Relaxed structures from a DFT study of COH adsorbed on Si-terminated hexagonal MoSi2(10-11)

They can include metastable forms and reference structures, such as a clean host or a free molecule. Learned potentials proposed many of the starting structures, and made any amorphous part.

A slab (CHMo18OSi42), relaxed in rev-vdW-DF2 with the first 27 atoms held:
63
Lattice="10.3614 0 0 -1.1248 10.3002 0 0 0 22.5" pbc="T T F"
Si 4.466 0.665 6
Si 9.451 2.389 6.018
Si 7.545 4.098 6
Si 2.169 5.822 6.018
Si 0.262 7.532 6
Si 5.248 9.255 6.018
Si 1.502 1.751 6.596
Si 4.58 5.184 6.596
Si 7.659 8.617 6.596
Si 7.383 1.099 7.139
Mo 5.476 2.832 7.148
Si 0.1 4.532 7.139
Mo 8.555 6.265 7.148
Si 3.179 7.965 7.139
Mo 1.273 9.699 7.148
Mo 9.818 0.487 7.717
Mo 2.536 3.92 7.717
Mo 5.614 7.354 7.717
Si 3.408 1.566 8.296
Mo 8.417 3.292 8.287
Si 6.487 4.999 8.296
Mo 1.134 6.726 8.287
Si -0.796 8.433 8.296
Mo 4.213 10.159 8.287
Si 0.491 2.657 8.839
Si 3.57 6.09 8.839
Si 6.649 9.524 8.839
Si 1.393 0.369 9.373
Si 6.372 2.094 9.417
Si 4.468 3.802 9.377
Si 9.437 5.534 9.425
Si 7.543 7.237 9.372
Si 2.169 8.972 9.419
Si 8.764 1.479 10.059
Si 1.478 4.912 10.073
Si 4.566 8.339 10.082
Mo 2.366 2.554 10.502
Mo 5.411 5.978 10.495
Mo 8.493 9.427 10.486
Si 4.265 0.836 10.605
Si 7.353 4.269 10.601
Si 0.058 7.698 10.569
Mo 6.701 0.187 11.155
Mo 9.788 3.624 11.164
Mo 2.488 7.074 11.168
Mo 8.334 6.494 11.61
Mo 1.037 9.898 11.614
Mo 5.297 3.061 11.682
Si 0.253 1.262 11.821
Si 3.353 4.72 11.822
Si 6.47 8.15 11.849
Si 7.708 2.379 12.225
Si 0.362 5.868 12.235
Si 3.46 9.256 12.227
Si 1.431 3.529 12.821
Si 6.327 5.237 12.843
Si 4.554 6.897 12.843
Si 9.363 8.594 12.824
Si 8.742 0.01 12.859
Si 2.78 1.603 12.94
C 4.476 2.333 13.425
O 4.904 2.19 14.674
H 5.798 2.596 14.754

A slab (CHMo18OSi42), relaxed in rev-vdW-DF2 with the first 27 atoms held:
63
Lattice="10.3614 0 0 -1.1248 10.3002 0 0 0 22.5" pbc="T T F"
Si 4.466 0.665 6
Si 9.451 2.389 6.018
Si 7.545 4.098 6
Si 2.169 5.822 6.018
Si 0.262 7.532 6
Si 5.248 9.255 6.018
Si 1.502 1.751 6.596
Si 4.58 5.184 6.596
Si 7.659 8.617 6.596
Si 7.383 1.099 7.139
Mo 5.476 2.832 7.148
Si 0.1 4.532 7.139
Mo 8.555 6.265 7.148
Si 3.179 7.965 7.139
Mo 1.273 9.699 7.148
Mo 9.818 0.487 7.717
Mo 2.536 3.92 7.717
Mo 5.614 7.354 7.717
Si 3.408 1.566 8.296
Mo 8.417 3.292 8.287
Si 6.487 4.999 8.296
Mo 1.134 6.726 8.287
Si -0.796 8.433 8.296
Mo 4.213 10.159 8.287
Si 0.491 2.657 8.839
Si 3.57 6.09 8.839
Si 6.649 9.524 8.839
Si 1.39 0.372 9.379
Si 6.363 2.107 9.432
Si 4.48 3.802 9.364
Si 9.435 5.537 9.429
Si 7.553 7.23 9.376
Si 2.153 8.982 9.434
Si 8.759 1.466 10.062
Si 1.477 4.912 10.066
Si 4.554 8.348 10.077
Mo 2.341 2.575 10.48
Mo 5.428 5.998 10.487
Mo 8.504 9.411 10.475
Si 4.268 0.846 10.6
Si 7.353 4.279 10.594
Si 0.084 7.683 10.631
Mo 2.532 7.051 11.13
Mo 6.696 0.2 11.159
Mo 9.787 3.591 11.163
Mo 5.244 3.062 11.627
Mo 8.355 6.49 11.621
Mo 1.051 9.937 11.631
Si 0.256 1.224 11.802
Si 3.404 4.714 11.793
Si 6.526 8.186 11.794
Si 7.659 2.403 12.225
Si 3.451 9.28 12.24
Si 0.337 5.74 12.263
Si 3.198 1.794 12.84
Si 1.363 3.384 12.829
Si 6.312 5.15 12.836
Si 4.707 7.002 12.814
Si 9.364 8.615 12.839
Si 8.745 0.022 12.852
C 2.033 5.35 13.1
O 2.284 5.733 14.407
H 3.226 5.576 14.627

A slab (CHMo18OSi42), relaxed in rev-vdW-DF2 with the first 27 atoms held:
63
Lattice="10.3614 0 0 -1.1248 10.3002 0 0 0 22.5" pbc="T T F"
Si 4.466 0.665 6
Si 9.451 2.389 6.018
Si 7.545 4.098 6
Si 2.169 5.822 6.018
Si 0.262 7.532 6
Si 5.248 9.255 6.018
Si 1.502 1.751 6.596
Si 4.58 5.184 6.596
Si 7.659 8.617 6.596
Si 7.383 1.099 7.139
Mo 5.476 2.832 7.148
Si 0.1 4.532 7.139
Mo 8.555 6.265 7.148
Si 3.179 7.965 7.139
Mo 1.273 9.699 7.148
Mo 9.818 0.487 7.717
Mo 2.536 3.92 7.717
Mo 5.614 7.354 7.717
Si 3.408 1.566 8.296
Mo 8.417 3.292 8.287
Si 6.487 4.999 8.296
Mo 1.134 6.726 8.287
Si -0.796 8.433 8.296
Mo 4.213 10.159 8.287
Si 0.491 2.657 8.839
Si 3.57 6.09 8.839
Si 6.649 9.524 8.839
Si 7.531 7.239 9.343
Si 1.39 0.372 9.375
Si 6.368 2.092 9.43
Si 4.474 3.805 9.368
Si 9.442 5.538 9.431
Si 2.163 8.978 9.424
Si 8.781 1.459 10.091
Si 1.491 4.908 10.059
Si 4.573 8.349 10.078
Mo 2.334 2.559 10.486
Mo 5.448 5.99 10.479
Mo 8.514 9.383 10.503
Si 4.284 0.843 10.59
Si 7.348 4.263 10.572
Si 0.08 7.66 10.585
Mo 2.522 7.075 11.146
Mo 6.726 0.193 11.204
Mo 9.772 3.628 11.158
Mo 5.252 3.056 11.606
Mo 8.306 6.485 11.631
Mo 1.074 9.921 11.596
Si 6.443 8.134 11.842
Si 0.309 1.28 11.873
Si 3.375 4.709 11.851
Si 7.671 2.451 12.229
Si 3.465 9.268 12.221
Si 0.442 5.846 12.338
Si 3.218 1.743 12.824
Si 6.253 5.156 12.843
Si 4.54 6.868 12.821
Si 7.682 10.267 12.845
Si 1.469 3.463 12.859
Si -0.857 8.675 12.887
C 9.495 6.713 13.399
O 9.207 6.382 14.698
H 8.234 6.308 14.786

A slab (CHMo18OSi42), relaxed in rev-vdW-DF2 with the first 27 atoms held:
63
Lattice="10.3614 0 0 -1.1248 10.3002 0 0 0 22.5" pbc="T T F"
Si 4.466 0.665 6
Si 9.451 2.389 6.018
Si 7.545 4.098 6
Si 2.169 5.822 6.018
Si 0.262 7.532 6
Si 5.248 9.255 6.018
Si 1.502 1.751 6.596
Si 4.58 5.184 6.596
Si 7.659 8.617 6.596
Si 7.383 1.099 7.139
Mo 5.476 2.832 7.148
Si 0.1 4.532 7.139
Mo 8.555 6.265 7.148
Si 3.179 7.965 7.139
Mo 1.273 9.699 7.148
Mo 9.818 0.487 7.717
Mo 2.536 3.92 7.717
Mo 5.614 7.354 7.717
Si 3.408 1.566 8.296
Mo 8.417 3.292 8.287
Si 6.487 4.999 8.296
Mo 1.134 6.726 8.287
Si -0.796 8.433 8.296
Mo 4.213 10.159 8.287
Si 0.491 2.657 8.839
Si 3.57 6.09 8.839
Si 6.649 9.524 8.839
Si 1.395 0.364 9.375
Si 6.356 2.116 9.434
Si 4.469 3.806 9.38
Si 9.442 5.54 9.432
Si 7.56 7.234 9.363
Si 2.152 8.97 9.427
Si 8.757 1.481 10.08
Si 1.477 4.899 10.062
Si 4.56 8.342 10.058
Mo 2.348 2.543 10.477
Mo 5.42 6.009 10.482
Mo 8.505 9.431 10.487
Si 4.289 0.818 10.627
Si 7.347 4.279 10.603
Si 0.069 7.713 10.596
Mo 6.735 0.178 11.133
Mo 9.776 3.631 11.159
Mo 2.505 7.023 11.16
Mo 5.257 3.07 11.634
Mo 8.327 6.494 11.625
Mo 1.072 9.923 11.617
Si 0.368 1.317 11.789
Si 3.337 4.66 11.805
Si 6.488 8.143 11.79
Si 7.658 2.41 12.243
Si 0.378 5.837 12.224
Si 3.412 9.174 12.237
Si 8.922 0.131 12.839
Si 3.201 1.749 12.839
Si 6.279 5.235 12.842
Si 4.445 6.831 12.833
Si 9.392 8.586 12.844
Si 1.462 3.459 12.852
C 5.115 8.81 13.071
O 5.521 9.16 14.361
H 4.854 9.746 14.767

A slab (CHMo18OSi42), relaxed in rev-vdW-DF2 with the first 27 atoms held:
63
Lattice="10.3614 0 0 -1.1248 10.3002 0 0 0 22.5" pbc="T T F"
Si 4.466 0.665 6
Si 9.451 2.389 6.018
Si 7.545 4.098 6
Si 2.169 5.822 6.018
Si 0.262 7.532 6
Si 5.248 9.255 6.018
Si 1.502 1.751 6.596
Si 4.58 5.184 6.596
Si 7.659 8.617 6.596
Si 7.383 1.099 7.139
Mo 5.476 2.832 7.148
Si 0.1 4.532 7.139
Mo 8.555 6.265 7.148
Si 3.179 7.965 7.139
Mo 1.273 9.699 7.148
Mo 9.818 0.487 7.717
Mo 2.536 3.92 7.717
Mo 5.614 7.354 7.717
Si 3.408 1.566 8.296
Mo 8.417 3.292 8.287
Si 6.487 4.999 8.296
Mo 1.134 6.726 8.287
Si -0.796 8.433 8.296
Mo 4.213 10.159 8.287
Si 0.491 2.657 8.839
Si 3.57 6.09 8.839
Si 6.649 9.524 8.839
Si 1.388 0.375 9.387
Si 6.357 2.096 9.416
Si 4.483 3.799 9.369
Si 9.443 5.532 9.426
Si 7.549 7.224 9.359
Si 2.148 9.003 9.413
Si 8.745 1.476 10.053
Si 1.484 4.878 10.052
Si 4.548 8.337 10.073
Mo 2.358 2.552 10.491
Mo 8.515 9.413 10.48
Si 4.296 0.807 10.584
Si 7.368 4.255 10.573
Mo 5.371 5.982 10.566
Si 0.072 7.707 10.602
Mo 2.481 7.038 11.054
Mo 6.713 0.156 11.155
Mo 9.8 3.6 11.209
Mo 5.302 3.018 11.616
Mo 8.336 6.479 11.607
Mo 1.076 9.926 11.634
Si 6.523 8.149 11.718
Si 0.187 1.145 11.788
Si 3.383 4.569 11.79
Si 7.695 2.365 12.239
Si 0.312 5.808 12.199
Si 3.492 9.211 12.275
Si 3.38 1.693 12.82
Si 6.418 5.109 12.792
Si 1.331 2.975 12.861
C 2.737 5.928 12.902
Si 9.362 8.587 12.852
Si 7.562 10.226 12.884
Si 4.304 6.962 12.989
O 1.491 5.951 13.757
H 1.472 5.172 14.369
